Relaxed point defects in ScCo2 (Fd-3m)

Each is one defect in a periodic cell, named by the atoms that it adds and removes. Nearby atoms may have rearranged, and its site needn't be the most stable one. Unless it was free, the lattice is the bulk crystal's, which may come from another functional.

One Sc vacancy (Co32Sc15, net moment 36.6 μB), relaxed in r2SCAN:
47
Lattice="-6.8967 6.8967 0 0 -6.8967 -6.8967 -6.8967 0 6.8967" pbc="T T T"
Sc -0.638 -4.535 -4.535
Sc -4.535 -0.638 -4.535
Co -3.455 -3.455 -3.455
Co -6.92 -0.023 -3.407
Sc -5.977 -2.586 -2.586
Sc -9.483 0.92 -2.586
Co -3.455 -1.717 -1.717
Co -5.175 0.002 -1.73
Co -6.895 1.722 -1.73
Co -8.614 3.442 -1.717
Sc -7.759 -0.862 -0.862
Sc -4.31 2.587 -0.862
Sc -4.535 -4.535 -0.638
Sc -0.638 -0.638 -0.638
Co -6.92 -3.407 -0.023
Co -5.175 -1.73 0.002
Co -10.304 -0.023 -0.023
Co -3.443 0.002 0.002
Co -8.626 1.722 0.002
Co -6.895 3.454 0.002
Sc -9.483 4.31 0.804
Sc -9.483 -2.586 0.92
Sc -6.035 0.862 0.862
Co -6.895 -1.73 1.722
Co -8.626 0.002 1.722
Co -10.304 1.748 1.748
Co -3.443 1.722 1.722
Co -12.046 3.49 1.748
Co -5.175 3.454 1.722
Co -6.92 5.131 1.748
Co -8.662 6.873 1.748
Sc -4.31 -0.862 2.587
Sc -7.759 2.587 2.587
Co -8.614 -1.717 3.442
Co -6.895 0.002 3.454
Co -12.046 1.748 3.49
Co -5.175 1.722 3.454
Co -10.343 3.451 3.451
Co -8.623 5.17 3.451
Sc -9.483 0.804 4.31
Sc -12.989 4.31 4.31
Co -6.92 1.748 5.131
Co -12.046 6.873 5.131
Co -8.623 3.451 5.17
Co -10.343 5.17 5.17
Co -8.662 1.748 6.873
Co -12.046 5.131 6.873
